Relaxed crystal structures

Sr2CuReO6 (I4/m), relaxed in r2SCANh:
{"group": "I4/m", "cell": {"a": 5.517, "c": 8.228}, "sites": [["Sr", "4d", 0, 0.5, 0.25], ["Cu", "2a", 0, 0, 0], ["Re", "2b", 0, 0, 0.5], ["O", "8h", 0.2115, 0.3211, 0], ["O", "4e", 0, 0, 0.2713]]}
